Relaxed crystal structures

EuS (Pm-3m), relaxed in r2SCAN:
{"group": "Pm-3m", "cell": {"a": 3.581}, "sites": [["Eu", "1a", 0, 0, 0], ["S", "1b", 0.5, 0.5, 0.5]]}

EuHCl (P4/nmm), relaxed in r2SCAN:
{"group": "P4/nmm", "origin": 2, "cell": {"a": 4.013, "c": 6.926}, "sites": [["Eu", "2c", 0.25, 0.25, 0.2009], ["H", "2a", 0.75, 0.25, 0], ["Cl", "2c", 0.25, 0.25, 0.6491]]}

EuBrF (P4/nmm), relaxed in r2SCAN:
{"group": "P4/nmm", "origin": 2, "cell": {"a": 4.186, "c": 7.368}, "sites": [["Eu", "2c", 0.25, 0.25, 0.1889], ["F", "2a", 0.75, 0.25, 0], ["Br", "2c", 0.25, 0.25, 0.6489]]}

Eu2BrF3 (P-3m1), relaxed in r2SCAN:
{"group": "P-3m1", "cell": {"a": 4.196, "c": 7.198}, "sites": [["Eu", "2d", "1/3", "2/3", 0.1913], ["F", "2d", "1/3", "2/3", 0.842], ["F", "1a", 0, 0, 0], ["Br", "1b", 0, 0, 0.5]]}

Eu2IF3 (P-3m1), relaxed in r2SCAN:
{"group": "P-3m1", "cell": {"a": 4.234, "c": 7.67}, "sites": [["Eu", "2d", "1/3", "2/3", 0.1784], ["F", "2d", "1/3", "2/3", 0.8532], ["F", "1a", 0, 0, 0], ["I", "1b", 0, 0, 0.5]]}

Eu2HIF2 (P-3m1), relaxed in r2SCAN:
{"group": "P-3m1", "cell": {"a": 4.249, "c": 7.658}, "sites": [["Eu", "2d", "1/3", "2/3", 0.1789], ["F", "2d", "1/3", "2/3", 0.853], ["H", "1a", 0, 0, 0], ["I", "1b", 0, 0, 0.5]]}

Eu2HIF2 (P3m1), relaxed in r2SCAN:
{"group": "P3m1", "cell": {"a": 4.2, "c": 7.613}, "sites": [["Eu", "1b", "1/3", "2/3", 0.176], ["Eu", "1c", "2/3", "1/3", 0.8204], ["F", "1b", "1/3", "2/3", 0.8494], ["H", "1c", "2/3", "1/3", 0.1434], ["F", "1a", 0, 0, -0.0017], ["I", "1a", 0, 0, 0.4932]]}
